Relaxed structures: I41/amd TaBO4(110) on Fd-3m Si(100)

3 cells of TaBO4(110) on 5 of Si(100), with [001] along [001]; the film is strained by +3.2% and −1.0% in the plane and −1.1% along its normal. The learned potential PET-MAD placed the film on the substrate, for up to three pairs of terminations. DFT then relaxed up to 6 Å on each side of the interface, with the rest of the substrate held and the rest of the film rigid, and the same atoms of each slab alone.

The interface (24 B, 10 H, 96 O, 85 Si and 24 Ta atoms), relaxed in r2SCAN+rVV10:
239
Lattice="3.8403 3.8403 0 -11.5209 7.6806 0 0 0 56" pbc="T T F"
H -1.918 1.659 7.367
H -5.758 5.5 7.367
H -1.917 5.5 7.367
H -9.598 9.34 7.367
H -5.758 9.34 7.367
H -1.926 3.691 8.517
H 1.915 3.691 8.517
H -9.606 7.531 8.517
H -5.766 7.531 8.517
H -1.926 7.531 8.517
Si -1.92 2.223 8.741
Si 1.92 2.223 8.741
Si -5.761 6.063 8.741
Si -1.92 6.063 8.741
Si -5.761 9.904 8.741
Si -0.001 1.895 10.032
Si -7.682 5.736 10.032
Si -3.842 5.736 10.032
Si -0.001 5.736 10.032
Si -7.682 9.576 10.032
Si -3.84 3.818 11.388
Si 0 3.818 11.388
Si -7.68 7.658 11.388
Si -3.84 7.658 11.388
Si -7.68 11.498 11.388
Si -5.761 3.842 12.744
Si -1.921 3.842 12.744
Si 1.92 3.842 12.744
Si -9.601 7.683 12.744
Si -5.761 7.683 12.744
Si -1.92 1.92 14.099
Si 1.92 1.92 14.099
Si -5.76 5.76 14.099
Si -1.92 5.76 14.099
Si -5.76 9.601 14.099
Si 0 1.92 15.457
Si -7.681 5.76 15.457
Si -3.84 5.76 15.457
Si 0 5.76 15.457
Si -7.681 9.601 15.457
Si 0 0 16.814
Si -3.84 3.84 16.814
Si 0 3.84 16.814
Si -7.681 7.681 16.814
Si -3.84 7.681 16.814
Si -5.76 3.84 18.172
Si -1.92 3.84 18.172
Si 1.92 3.84 18.172
Si -9.601 7.681 18.172
Si -5.76 7.681 18.172
Si -1.92 1.92 19.53
Si 1.92 1.92 19.53
Si -5.76 5.76 19.53
Si -1.92 5.76 19.53
Si -5.76 9.601 19.53
Si 0 1.92 20.888
Si -7.681 5.76 20.888
Si -3.84 5.76 20.888
Si 0 5.76 20.888
Si -7.681 9.601 20.888
Si 0 0 22.245
Si -3.84 3.84 22.245
Si 0 3.84 22.245
Si -7.681 7.681 22.245
Si -3.84 7.681 22.245
Si -5.76 3.84 23.603
Si -1.92 3.84 23.603
Si 1.92 3.84 23.603
Si -9.601 7.681 23.603
Si -5.76 7.681 23.603
Si -1.92 1.92 24.961
Si 1.92 1.92 24.961
Si -5.76 5.76 24.961
Si -1.92 5.76 24.961
Si -5.76 9.601 24.961
Si 0.014 1.866 26.301
Si -7.681 5.807 26.336
Si -3.83 5.82 26.272
Si -0.016 5.797 26.314
Si -7.696 9.602 26.385
Si 0.001 3.806 27.571
Si -3.884 3.94 27.622
Si -3.735 7.718 27.647
Si 3.781 3.849 27.778
Si -7.7 7.683 27.793
Si -1.934 3.795 28.865
Si -5.623 7.564 28.979
Si -5.719 3.931 29.125
Si 1.784 3.972 29.078
Si -9.682 7.672 29.205
Si -1.156 5.686 29.987
Si -5.445 9.437 30.316
Si 1.732 2.039 30.393
Si -2.647 2.116 30.35
Si -5.177 5.809 30.557
O 0.387 2.363 31.535
O -1.593 5.285 31.622
O -6.432 6.372 31.729
O 3.802 3.823 31.791
O -6.278 8.929 31.781
O -5.069 3.813 31.924
B 0.117 1.21 32.463
Ta -3.295 4.407 32.537
B -6.348 7.626 32.497
Ta 2.121 3.183 32.609
B -1.356 6.41 32.593
Ta -8.268 5.712 32.664
O -1.188 1.243 33.25
O -0.049 6.417 33.327
O -7.608 7.534 33.259
O -5.09 7.72 33.273
O -10.178 9.02 33.333
O -2.561 6.215 33.375
O -1.861 3.696 33.87
O 0.613 3.936 33.852
O -6.921 4.911 33.905
O -9.603 6.491 33.927
O -4.484 5.162 33.998
O -8.203 10.087 33.969
Ta -2.523 1.884 34.666
B -0.611 3.808 34.656
B -5.725 5.054 34.734
Ta -3.807 6.967 34.745
Ta -8.928 8.298 34.724
B -6.974 10.198 34.738
O -0.705 2.565 35.461
O -0.504 5.034 35.475
O -5.643 6.317 35.485
O -10.712 7.584 35.514
O -2.013 7.68 35.527
O -7.087 8.948 35.486
O 1.857 1.913 36.103
O -3.279 3.208 36.087
O 2.076 4.384 36.082
O -3.067 5.681 36.121
O -8.172 6.952 36.092
O -4.558 8.328 36.086
Ta 0.037 1.234 36.877
B 1.958 3.156 36.877
B -3.163 4.436 36.877
B -8.283 5.716 36.877
Ta -1.243 6.355 36.877
Ta -6.363 7.635 36.877
O 0.729 3.033 37.672
O 3.192 3.274 37.666
O -4.391 4.313 37.672
O -1.929 4.554 37.666
O -7.049 5.834 37.666
O -5.671 9.433 37.672
O -1.289 1.995 38.258
O 0.09 5.592 38.252
O -5.031 6.872 38.252
O -2.569 7.115 38.258
O -10.151 8.152 38.252
O -7.689 8.396 38.258
B -2.522 1.875 39.046
Ta -0.601 3.797 39.046
Ta -5.721 5.077 39.046
B -3.802 6.996 39.046
B -8.922 8.276 39.046
Ta -7.001 10.197 39.046
O -2.399 3.104 39.837
O 1.19 4.49 39.841
O -3.93 5.77 39.841
O -9.05 7.05 39.841
O -3.679 8.225 39.837
O -8.799 9.505 39.837
O 0.162 2.465 40.424
O -4.959 3.745 40.424
O 3.749 3.85 40.419
O -1.371 5.131 40.419
O -6.492 6.411 40.419
O -6.239 8.866 40.424
B 0.038 1.236 41.214
Ta 1.957 3.154 41.214
Ta -3.163 4.434 41.214
Ta -8.284 5.715 41.214
B -1.243 6.356 41.214
B -6.363 7.636 41.214
O -1.191 1.113 42.008
O 1.271 1.353 42.002
O -3.849 2.634 42.002
O -2.471 6.233 42.008
O -7.592 7.513 42.008
O -5.129 7.754 42.002
O -1.83 3.672 42.588
O 0.631 3.915 42.595
O -6.951 4.952 42.588
O -4.489 5.195 42.595
O -9.609 6.475 42.595
O -8.231 10.072 42.588
Ta -2.521 1.877 43.383
B -0.602 3.795 43.383
B -5.722 5.075 43.383
Ta -3.801 6.997 43.383
Ta -8.921 8.277 43.383
B -7.002 10.196 43.383
O -0.72 2.567 44.172
O -0.489 5.027 44.168
O -5.609 6.307 44.168
O -10.729 7.587 44.168
O -2 7.687 44.172
O -7.12 8.967 44.172
O 1.839 1.929 44.75
O -3.281 3.209 44.75
O 2.074 4.388 44.756
O -3.047 5.668 44.756
O -8.167 6.948 44.756
O -4.562 8.33 44.75
B 1.957 3.157 45.518
B -3.163 4.437 45.518
B -8.284 5.717 45.518
Ta 0.04 1.234 45.559
Ta -1.241 6.354 45.559
Ta -6.361 7.634 45.559
O 0.714 3.071 46.31
O 3.204 3.234 46.305
O -4.407 4.351 46.31
O -1.916 4.514 46.305
O -7.037 5.794 46.305
O -5.687 9.471 46.31
O -1.24 1.84 47.008
O 0.046 5.742 46.992
O -5.074 7.023 46.992
O -2.52 6.961 47.008
O -7.641 8.241 47.008
O -10.194 8.303 46.992
Ta -0.603 3.795 47.608
Ta -5.723 5.075 47.608
Ta -7.004 10.196 47.608
B -2.522 1.874 47.887
B -3.802 6.995 47.887
B -8.922 8.275 47.887
O -2.093 3.087 48.612
O 0.879 4.507 48.617
O -4.242 5.787 48.617
O -9.362 7.067 48.617
O -3.373 8.207 48.612
O -8.493 9.488 48.612

The strained slab of I41/amd TaBO4(110) alone (24 B, 96 O and 24 Ta atoms), relaxed in r2SCAN+rVV10:
144
Lattice="3.8403 3.8403 0 -11.5209 7.6806 0 0 0 30.72" pbc="T T F"
O -5.389 8.889 6.732
O 0.458 2.489 7.013
O -4.64 3.822 7.023
O -1.644 5.22 7.03
O -6.482 6.62 7.035
O 3.449 3.89 7.052
B -5.71 7.704 7.402
B 0.017 1.285 7.758
B -1.221 6.443 7.751
Ta 1.937 3.198 8.036
Ta -3.137 4.513 8.023
Ta -8.06 5.962 8.039
O -1.302 1.327 8.598
O -3.809 2.58 8.637
O -2.515 6.472 8.618
O -7.883 7.78 8.571
O -4.978 7.754 8.607
O 1.22 1.288 8.687
O -1.856 3.775 9.333
O 0.619 3.952 9.324
O -6.892 5.114 9.331
O -4.439 5.257 9.332
O -5.809 10.263 9.28
O -8.305 10.156 9.352
Ta -2.532 1.93 10.074
B -0.61 3.853 10.119
B -5.666 5.16 10.134
Ta -3.771 7.083 10.086
Ta -9 8.288 10.074
B -7.025 10.194 10.093
O -0.73 2.617 10.874
O -5.819 3.917 10.875
O -0.497 5.087 10.884
O -5.564 6.379 10.892
O -10.749 7.592 10.892
O -7.142 8.967 10.861
O 1.817 1.974 11.473
O -3.289 3.266 11.46
O 2.06 4.444 11.463
O -3.047 5.736 11.463
O -8.176 6.982 11.459
O -4.551 8.384 11.456
Ta 0.028 1.288 12.253
B 1.949 3.21 12.253
B -3.172 4.49 12.253
B -8.292 5.77 12.253
Ta -1.252 6.409 12.253
Ta -6.372 7.689 12.253
O 0.72 3.087 13.047
O 3.183 3.328 13.041
O -4.4 4.367 13.047
O -1.938 4.608 13.041
O -7.058 5.888 13.041
O -5.68 9.487 13.047
O -1.298 2.049 13.634
O 0.081 5.646 13.627
O -5.04 6.926 13.627
O -2.578 7.17 13.634
O -10.16 8.207 13.627
O -7.698 8.45 13.634
B -2.531 1.929 14.422
Ta -0.61 3.851 14.422
Ta -5.73 5.131 14.422
B -3.811 7.05 14.422
B -8.931 8.33 14.422
Ta -7.01 10.251 14.422
O -2.408 3.159 15.213
O 1.181 4.544 15.217
O -3.939 5.824 15.217
O -9.059 7.104 15.217
O -3.688 8.279 15.213
O -8.808 9.559 15.213
O 0.153 2.519 15.8
O -4.968 3.8 15.8
O 3.74 3.905 15.794
O -1.38 5.185 15.794
O -6.501 6.465 15.794
O -6.248 8.92 15.8
B 0.029 1.29 16.59
Ta 1.948 3.208 16.59
Ta -3.172 4.489 16.59
Ta -8.293 5.769 16.59
B -1.252 6.41 16.59
B -6.372 7.69 16.59
O -1.2 1.167 17.384
O 1.262 1.408 17.378
O -3.858 2.688 17.378
O -2.48 6.287 17.384
O -7.601 7.567 17.384
O -5.138 7.808 17.378
O -1.839 3.726 17.964
O 0.622 3.969 17.97
O -6.96 5.006 17.964
O -4.498 5.249 17.97
O -9.618 6.53 17.97
O -8.24 10.127 17.964
Ta -2.53 1.931 18.758
B -0.611 3.849 18.759
B -5.731 5.13 18.759
Ta -3.81 7.051 18.758
Ta -8.93 8.331 18.758
B -7.011 10.25 18.759
O -0.729 2.621 19.547
O -5.849 3.901 19.547
O -0.497 5.081 19.544
O -5.618 6.361 19.544
O -10.738 7.641 19.544
O -7.129 9.021 19.547
O 1.83 1.984 20.126
O -3.29 3.264 20.126
O 2.065 4.442 20.131
O -3.056 5.722 20.131
O -8.176 7.002 20.131
O -4.571 8.384 20.126
Ta 0.031 1.288 20.934
B 1.948 3.211 20.893
B -3.172 4.491 20.893
B -8.293 5.771 20.893
Ta -1.25 6.408 20.934
Ta -6.37 7.688 20.934
O 0.705 3.125 21.686
O 3.195 3.288 21.681
O -4.416 4.405 21.686
O -1.925 4.568 21.681
O -7.046 5.848 21.681
O -5.696 9.525 21.686
O -1.249 1.894 22.384
O 0.037 5.797 22.368
O -2.529 7.015 22.384
O -5.083 7.077 22.368
O -7.65 8.295 22.384
O -10.203 8.357 22.368
Ta -0.612 3.85 22.984
Ta -5.732 5.13 22.984
Ta -7.013 10.25 22.984
B -2.531 1.929 23.262
B -3.811 7.049 23.262
B -8.931 8.329 23.262
O -2.102 3.141 23.988
O 0.87 4.561 23.992
O -4.251 5.841 23.992
O -9.371 7.121 23.992
O -3.382 8.262 23.988
O -8.502 9.542 23.988
